Relaxed structures: In0.4375Ga0.5625Sb/In0.0625Al0.9375As0.375Sb0.625 on In0.125Al0.875Sb(001)

Each layer is strained to the substrate's lattice, and an alloy is one quasirandom cell.

Bulk In0.0625Al0.9375As0.375Sb0.625, strained in its (001) plane (15 Al, 6 As, 1 In and 10 Sb atoms), relaxed in r2SCAN+rVV10:
32
Lattice="8.7823 0 0 0 8.7823 0 0 0 11.5586" pbc="T T T"
Al 8.763 4.404 0.508
In 8.768 8.778 0.536
Al 4.402 4.521 0.627
Al 4.402 8.646 0.616
Sb 2.154 4.43 2.11
Sb 6.622 4.433 2.1
Sb 2.247 8.743 2.192
Sb 6.53 8.741 2.181
Al 2.204 2.214 3.637
Al 6.581 2.214 3.575
Al 2.071 6.569 3.748
Al 6.698 6.569 3.697
Sb 4.432 2.203 5.142
Sb 8.746 2.193 5.124
Sb 4.421 6.579 5.13
As 8.737 6.586 5.135
Al 8.668 4.505 6.543
Al 8.667 8.665 6.549
Al 4.523 4.4 6.645
Al 4.518 8.773 6.655
Sb 2.182 4.423 7.959
As 6.619 4.424 8.002
Sb 2.166 8.751 7.993
As 6.63 8.75 8.027
Al 6.683 2.212 9.285
Al 2.08 2.214 9.42
Al 6.595 6.571 9.371
Al 2.202 6.569 9.511
As 8.741 2.292 10.698
As 8.757 6.495 10.687
Sb 4.412 2.196 10.781
As 4.424 6.58 10.753

A superlattice of the two layers (22 Al, 7 As, 14 Ga, 12 In and 41 Sb atoms), relaxed in r2SCAN:
96
Lattice="8.7823 0 0 0 8.7823 0 0 0 36.4625" pbc="T T T"
In 8.766 4.477 0.841
In 8.768 8.691 0.841
Ga 4.406 4.416 0.903
Ga 4.408 8.753 0.912
Sb 2.28 4.482 2.429
Sb 6.499 4.402 2.492
Sb 2.268 8.686 2.451
Sb 6.516 8.771 2.515
In 2.216 2.206 4.033
Ga 6.545 2.21 3.999
Ga 2.245 6.57 4.018
Ga 6.541 6.573 4.012
Sb 8.78 6.51 5.45
Sb 8.663 2.285 5.563
Sb 4.397 6.584 5.572
Sb 4.493 2.193 5.657
Ga 4.42 4.419 7.104
Ga 8.737 4.435 7.098
Ga 4.431 8.751 7.105
In 8.745 8.752 7.119
Sb 2.199 4.393 8.544
Sb 2.304 0.005 8.634
Sb 6.565 4.49 8.659
Sb 6.479 8.685 8.747
In 2.266 2.224 10.302
In 6.529 2.218 10.303
In 2.25 6.565 10.299
Ga 6.519 6.564 10.293
Sb 8.672 6.584 11.791
Sb 0.005 2.194 11.905
Sb 4.493 6.571 11.987
Sb 4.4 2.204 12.107
Ga 4.433 4.426 13.543
In 8.739 4.427 13.544
Ga 4.435 8.741 13.547
In 8.741 8.743 13.544
Sb 2.299 4.494 15.06
Sb 2.29 8.673 15.081
Sb 6.492 0.003 15.216
Sb 6.478 4.386 15.197
In 2.265 2.204 16.651
Ga 6.499 2.207 16.72
Ga 2.251 6.571 16.66
Ga 6.537 6.574 16.691
Sb 0.015 6.508 18.096
Sb 8.706 2.282 18.164
Sb 4.379 6.582 18.253
Sb 4.45 2.193 18.395
Al 0 4.412 19.736
In 0.006 8.768 19.734
Al 4.387 4.438 19.84
Al 4.387 8.728 19.837
Sb 2.159 4.415 21.335
Sb 6.62 4.437 21.296
Sb 6.54 8.743 21.37
Sb 2.241 8.76 21.412
Al 6.59 2.213 22.765
Al 2.196 2.212 22.86
Al 2.083 6.573 22.941
Al 6.686 6.575 22.886
Sb 4.44 2.205 24.328
Sb 8.74 2.194 24.321
Sb 4.422 6.58 24.322
As 8.737 6.586 24.304
Al 8.668 4.511 25.713
Al 8.668 8.661 25.719
Al 4.525 4.4 25.824
Al 4.52 8.774 25.833
Sb 2.179 4.424 27.123
As 6.624 4.426 27.163
As 6.635 8.749 27.187
Sb 2.163 8.751 27.157
Al 6.69 2.213 28.429
Al 6.602 6.572 28.517
Al 2.076 2.214 28.574
Al 2.198 6.57 28.668
As 8.737 2.292 29.848
As 8.752 6.496 29.843
Sb 4.42 2.196 29.904
As 4.433 6.581 29.877
In 8.759 -0.001 31.246
Al 8.755 4.401 31.212
Al 4.415 4.521 31.293
Al 4.417 8.647 31.281
Sb 2.179 4.431 32.759
Sb 6.604 4.427 32.801
Sb 2.275 8.742 32.845
Sb 6.508 8.747 32.887
Al 2.249 2.215 34.264
Al 6.535 2.216 34.29
Al 2.103 6.567 34.382
Al 6.684 6.567 34.388
Sb 0.007 2.193 35.684
As 8.778 6.583 35.706
Sb 4.405 6.575 35.836
Sb 4.386 2.205 35.885
